Relaxed structures from a DFT study of Co(PF3)2 adsorbed on Co(0001)

They can include metastable forms and reference structures, such as a clean host or a free molecule. Learned potentials proposed many of the starting structures, and made any amorphous part.

A slab (Co65F6P2, net moment 104.4 μB), relaxed in rev-vdW-DF2 with the first 32 atoms held:
73
Lattice="9.913 0 0 -4.9565 8.5849 0 0 0 25" pbc="T T F"
Co 0 1.431 6
Co 2.478 1.431 6
Co 4.957 1.431 6
Co 7.435 1.431 6
Co -1.239 3.577 6
Co 1.239 3.577 6
Co 3.717 3.577 6
Co 6.196 3.577 6
Co -2.478 5.723 6
Co 0 5.723 6
Co 2.478 5.723 6
Co 4.957 5.723 6
Co -3.717 7.87 6
Co -1.239 7.87 6
Co 1.239 7.87 6
Co 3.717 7.87 6
Co 1.239 0.715 8.001
Co 3.717 0.715 8.001
Co 6.196 0.715 8.001
Co 8.674 0.715 8.001
Co 0 2.862 8.001
Co 2.478 2.862 8.001
Co 4.957 2.862 8.001
Co 7.435 2.862 8.001
Co -1.239 5.008 8.001
Co 1.239 5.008 8.001
Co 3.717 5.008 8.001
Co 6.196 5.008 8.001
Co -2.478 7.154 8.001
Co 0 7.154 8.001
Co 2.478 7.154 8.001
Co 4.957 7.154 8.001
Co -0.01 1.426 10.039
Co 2.479 1.431 10.031
Co 4.967 1.427 10.039
Co 7.44 1.409 10.03
Co -1.213 3.594 9.982
Co 1.242 3.576 10.035
Co 3.705 3.591 9.999
Co 0.005 5.734 10.035
Co 2.481 5.733 10.039
Co -3.714 7.868 10.031
Co -1.242 7.866 10.038
Co 1.242 7.879 10.042
Co 3.727 7.87 10.046
Co 6.193 3.589 10.05
Co -2.491 5.709 10.059
Co 4.974 5.713 10.064
Co 7.527 2.861 11.901
Co 1.248 0.717 11.968
Co 3.713 0.708 11.978
Co 0.018 2.862 11.966
Co 2.467 2.856 11.967
Co 4.869 2.85 11.962
Co -1.213 5.008 11.965
Co 1.235 5.01 11.97
Co 3.697 5.003 11.968
Co 4.963 7.143 11.98
Co -2.47 7.155 11.971
Co 0.007 7.174 11.973
Co 2.464 7.16 11.97
Co 8.689 0.693 12.098
Co 6.172 0.764 12.056
Co 6.199 4.98 12.206
Co 6.273 2.802 13.696
P 8.555 0.549 14.133
P 6.224 5.553 14.17
F -2.644 6.539 14.845
F 4.946 6.076 14.947
F 2.873 7.928 14.868
F 7.737 1.695 15.002
F -0.077 0.594 15.066
F 6.514 4.337 15.272

A slab (Co65F6P2, net moment 104.4 μB), relaxed in rev-vdW-DF2 with the first 32 atoms held:
73
Lattice="9.913 0 0 -4.9565 8.5849 0 0 0 25" pbc="T T F"
Co 0 1.431 6
Co 2.478 1.431 6
Co 4.957 1.431 6
Co 7.435 1.431 6
Co -1.239 3.577 6
Co 1.239 3.577 6
Co 3.717 3.577 6
Co 6.196 3.577 6
Co -2.478 5.723 6
Co 0 5.723 6
Co 2.478 5.723 6
Co 4.957 5.723 6
Co -3.717 7.87 6
Co -1.239 7.87 6
Co 1.239 7.87 6
Co 3.717 7.87 6
Co 1.239 0.715 8.001
Co 3.717 0.715 8.001
Co 6.196 0.715 8.001
Co 8.674 0.715 8.001
Co 0 2.862 8.001
Co 2.478 2.862 8.001
Co 4.957 2.862 8.001
Co 7.435 2.862 8.001
Co -1.239 5.008 8.001
Co 1.239 5.008 8.001
Co 3.717 5.008 8.001
Co 6.196 5.008 8.001
Co -2.478 7.154 8.001
Co 0 7.154 8.001
Co 2.478 7.154 8.001
Co 4.957 7.154 8.001
Co 0.003 1.44 10.037
Co 7.44 1.441 10.036
Co 1.249 3.574 10.033
Co 3.721 3.578 10.028
Co 6.192 3.575 10.033
Co -2.458 5.713 10.04
Co -0.014 5.711 10.039
Co 2.479 5.726 10.03
Co 4.964 5.726 10.031
Co -3.728 7.88 9.997
Co -1.235 7.888 10.041
Co 1.256 7.88 9.996
Co 3.72 7.872 10.035
Co 2.497 1.42 10.058
Co 4.945 1.419 10.059
Co -1.236 3.596 10.061
Co -2.559 7.141 11.937
Co 0.083 7.142 11.934
Co 1.221 0.713 11.965
Co 6.218 0.712 11.963
Co 8.676 0.713 11.972
Co 0.005 2.854 11.977
Co 2.478 2.866 11.97
Co 4.961 2.867 11.969
Co 7.433 2.855 11.975
Co 1.26 5.002 11.968
Co 3.72 5.01 11.968
Co 6.18 5.002 11.969
Co 2.493 7.151 11.968
Co 4.945 7.151 11.969
Co 3.718 0.694 12.199
Co -1.235 5.02 12.219
Co -1.238 7.207 13.72
P 3.718 1.381 14.127
P -1.221 4.409 14.166
F 4.916 2.142 14.835
F 2.546 2.181 14.837
F 7.512 3.633 14.888
F -0.033 3.65 14.891
F 3.698 0.158 15.271
F -1.231 5.66 15.275

A slab (Co65F6P2, net moment 104.1 μB), relaxed in rev-vdW-DF2 with the first 32 atoms held:
73
Lattice="9.913 0 0 -4.9565 8.5849 0 0 0 25" pbc="T T F"
Co 0 1.431 6
Co 2.478 1.431 6
Co 4.957 1.431 6
Co 7.435 1.431 6
Co -1.239 3.577 6
Co 1.239 3.577 6
Co 3.717 3.577 6
Co 6.196 3.577 6
Co -2.478 5.723 6
Co 0 5.723 6
Co 2.478 5.723 6
Co 4.957 5.723 6
Co -3.717 7.87 6
Co -1.239 7.87 6
Co 1.239 7.87 6
Co 3.717 7.87 6
Co 1.239 0.715 8.001
Co 3.717 0.715 8.001
Co 6.196 0.715 8.001
Co 8.674 0.715 8.001
Co 0 2.862 8.001
Co 2.478 2.862 8.001
Co 4.957 2.862 8.001
Co 7.435 2.862 8.001
Co -1.239 5.008 8.001
Co 1.239 5.008 8.001
Co 3.717 5.008 8.001
Co 6.196 5.008 8.001
Co -2.478 7.154 8.001
Co 0 7.154 8.001
Co 2.478 7.154 8.001
Co 4.957 7.154 8.001
Co 0.013 1.438 10.003
Co 2.478 1.434 10.036
Co 4.944 1.444 10.001
Co 7.437 1.443 10.027
Co 1.247 3.591 10.038
Co 3.719 3.586 10.041
Co 6.206 3.571 10.043
Co -2.474 5.718 10.029
Co -0.012 5.717 10.034
Co 4.961 5.721 10.033
Co -3.717 7.872 10.029
Co -1.232 7.872 10.035
Co 1.26 7.856 10.039
Co 3.702 7.859 10.041
Co -1.244 3.576 10.053
Co 2.479 5.745 10.065
Co 6.113 0.701 11.933
Co 8.749 0.701 11.947
Co 1.253 0.712 11.969
Co 3.706 0.712 11.968
Co 0.026 2.855 11.963
Co 2.483 2.859 11.973
Co 4.95 2.859 11.972
Co -1.255 5.005 12.038
Co 1.232 5.009 11.978
Co 3.717 5.003 11.98
Co 6.186 5.006 11.964
Co -2.472 7.147 11.966
Co -0.018 7.137 11.973
Co 4.976 7.15 11.964
Co 7.441 2.852 12.106
Co 2.482 7.178 12.219
Co 7.401 1.001 13.708
P -1.943 3.884 13.906
P 2.602 6.707 14.209
F -0.607 3.898 14.781
F -2.809 4.889 14.79
F 3.925 6.193 14.912
F 7.409 2.544 15.004
F 1.597 5.739 14.952
F 2.379 7.953 15.271

A slab (Co65F6P2, net moment 104.6 μB), relaxed in rev-vdW-DF2 with the first 32 atoms held:
73
Lattice="9.913 0 0 -4.9565 8.5849 0 0 0 25" pbc="T T F"
Co 0 1.431 6
Co 2.478 1.431 6
Co 4.957 1.431 6
Co 7.435 1.431 6
Co -1.239 3.577 6
Co 1.239 3.577 6
Co 3.717 3.577 6
Co 6.196 3.577 6
Co -2.478 5.723 6
Co 0 5.723 6
Co 2.478 5.723 6
Co 4.957 5.723 6
Co -3.717 7.87 6
Co -1.239 7.87 6
Co 1.239 7.87 6
Co 3.717 7.87 6
Co 1.239 0.715 8.001
Co 3.717 0.715 8.001
Co 6.196 0.715 8.001
Co 8.674 0.715 8.001
Co 0 2.862 8.001
Co 2.478 2.862 8.001
Co 4.957 2.862 8.001
Co 7.435 2.862 8.001
Co -1.239 5.008 8.001
Co 1.239 5.008 8.001
Co 3.717 5.008 8.001
Co 6.196 5.008 8.001
Co -2.478 7.154 8.001
Co 0 7.154 8.001
Co 2.478 7.154 8.001
Co 4.957 7.154 8.001
Co 0.007 1.428 10.037
Co 2.489 1.429 10.033
Co 4.974 1.414 10.02
Co 7.439 1.427 10.044
Co -1.231 3.579 10.032
Co 1.245 3.575 10.036
Co 3.719 3.589 10.02
Co -2.466 5.714 10.033
Co 0.011 5.721 10.043
Co 4.963 5.716 10.047
Co -3.71 7.863 10.038
Co -1.232 7.863 10.036
Co 1.251 7.867 10.049
Co 3.728 7.867 10.045
Co 6.201 3.572 10.069
Co 2.49 5.723 10.05
Co 1.244 0.711 11.976
Co 3.716 0.701 11.972
Co 6.205 0.734 12.007
Co 8.682 0.713 11.984
Co 4.875 2.81 11.962
Co 0.01 2.854 11.971
Co 2.469 2.86 11.972
Co 7.483 2.851 12.015
Co -1.224 5.01 11.985
Co 1.257 5.008 11.976
Co 3.742 4.997 12.008
Co 6.214 5.044 12.02
Co -2.475 7.155 11.97
Co 0.014 7.163 11.976
Co 2.492 7.158 11.989
Co 4.964 7.153 11.985
Co 6.07 3.488 13.778
F -1.139 5.01 14.751
F 4.28 1.15 15.052
P 4.631 2.695 15.077
F 3.154 3.268 15.098
P 7.457 4.198 15.146
F -1.749 3.15 16.094
F -2.959 5.204 16.256
F 4.89 2.796 16.637

A slab (Co65F6P2, net moment 104.1 μB), relaxed in rev-vdW-DF2 with the first 32 atoms held:
73
Lattice="9.913 0 0 -4.9565 8.5849 0 0 0 25" pbc="T T F"
Co 0 1.431 6
Co 2.478 1.431 6
Co 4.957 1.431 6
Co 7.435 1.431 6
Co -1.239 3.577 6
Co 1.239 3.577 6
Co 3.717 3.577 6
Co 6.196 3.577 6
Co -2.478 5.723 6
Co 0 5.723 6
Co 2.478 5.723 6
Co 4.957 5.723 6
Co -3.717 7.87 6
Co -1.239 7.87 6
Co 1.239 7.87 6
Co 3.717 7.87 6
Co 1.239 0.715 8.001
Co 3.717 0.715 8.001
Co 6.196 0.715 8.001
Co 8.674 0.715 8.001
Co 0 2.862 8.001
Co 2.478 2.862 8.001
Co 4.957 2.862 8.001
Co 7.435 2.862 8.001
Co -1.239 5.008 8.001
Co 1.239 5.008 8.001
Co 3.717 5.008 8.001
Co 6.196 5.008 8.001
Co -2.478 7.154 8.001
Co 0 7.154 8.001
Co 2.478 7.154 8.001
Co 4.957 7.154 8.001
Co 0.003 1.44 10.041
Co 2.489 1.425 10.044
Co 7.444 1.445 10.037
Co 1.245 3.575 10.035
Co 3.721 3.572 10.029
Co 6.185 3.571 10.032
Co -2.458 5.711 10.039
Co -0.016 5.711 10.04
Co 2.478 5.726 10.029
Co 4.963 5.726 10.034
Co -3.729 7.882 10.003
Co -1.237 7.881 10.027
Co 1.253 7.878 10
Co 3.718 7.873 10.036
Co 4.952 1.429 10.052
Co -1.238 3.599 10.066
Co -2.558 7.141 11.937
Co 0.078 7.138 11.94
Co 1.234 0.712 11.972
Co 6.224 0.71 11.963
Co 8.679 0.713 11.973
Co 0 2.857 11.981
Co 2.471 2.86 11.966
Co 4.942 2.859 12.034
Co 7.428 2.863 11.978
Co 1.257 5.004 11.968
Co 3.722 5.002 11.966
Co 6.176 4.991 11.969
Co 2.493 7.151 11.968
Co 4.946 7.151 11.968
Co 3.726 0.705 12.106
Co -1.237 5.034 12.221
Co -1.251 7.435 13.707
P 4.273 1.74 13.901
P -1.187 4.556 14.213
F 5.613 1.757 14.772
F 3.405 2.732 14.796
F -0.078 3.653 14.894
F 3.728 0.384 15.003
F 7.483 3.947 14.975
F -0.995 5.807 15.27

A slab (Co65F6P2, net moment 104.3 μB), relaxed in rev-vdW-DF2 with the first 32 atoms held:
73
Lattice="9.913 0 0 -4.9565 8.5849 0 0 0 25" pbc="T T F"
Co 0 1.431 6
Co 2.478 1.431 6
Co 4.957 1.431 6
Co 7.435 1.431 6
Co -1.239 3.577 6
Co 1.239 3.577 6
Co 3.717 3.577 6
Co 6.196 3.577 6
Co -2.478 5.723 6
Co 0 5.723 6
Co 2.478 5.723 6
Co 4.957 5.723 6
Co -3.717 7.87 6
Co -1.239 7.87 6
Co 1.239 7.87 6
Co 3.717 7.87 6
Co 1.239 0.715 8.001
Co 3.717 0.715 8.001
Co 6.196 0.715 8.001
Co 8.674 0.715 8.001
Co 0 2.862 8.001
Co 2.478 2.862 8.001
Co 4.957 2.862 8.001
Co 7.435 2.862 8.001
Co -1.239 5.008 8.001
Co 1.239 5.008 8.001
Co 3.717 5.008 8.001
Co 6.196 5.008 8.001
Co -2.478 7.154 8.001
Co 0 7.154 8.001
Co 2.478 7.154 8.001
Co 4.957 7.154 8.001
Co 0.016 1.426 10.038
Co 2.462 1.412 10.022
Co 4.954 1.43 10.031
Co 7.442 1.435 10.038
Co -1.232 3.59 10.041
Co 1.247 3.579 10.036
Co 3.727 3.585 10.02
Co 6.201 3.574 10.035
Co -2.472 5.718 10.05
Co -0.015 5.714 10.026
Co 2.49 5.721 10.026
Co -1.235 7.868 10.026
Co 1.24 7.865 10.031
Co 3.719 7.87 10.032
Co 4.959 5.722 10.05
Co -3.716 7.87 10.05
Co 3.731 0.708 11.966
Co 6.194 0.718 11.972
Co 8.658 0.72 11.966
Co -0.024 2.845 11.985
Co 2.555 2.821 11.958
Co 4.97 2.858 11.968
Co 7.435 2.858 11.976
Co 3.698 4.997 12.009
Co 6.176 5.002 11.978
Co 1.246 5.079 11.983
Co 4.94 7.139 11.977
Co -2.478 7.154 11.97
Co 0.007 7.173 11.963
Co 2.481 7.163 11.966
Co 1.235 0.695 12.113
Co -1.252 5.02 12.109
Co 1.369 3.612 13.66
P 1.039 0.542 14.148
P -1.293 5.178 14.155
F 9.534 0.432 14.857
F -0.788 6.477 14.912
F -2.61 4.957 15.006
F -3.201 8.008 15.011
F 1.552 1.782 15.098
F -0.379 4.157 15.071
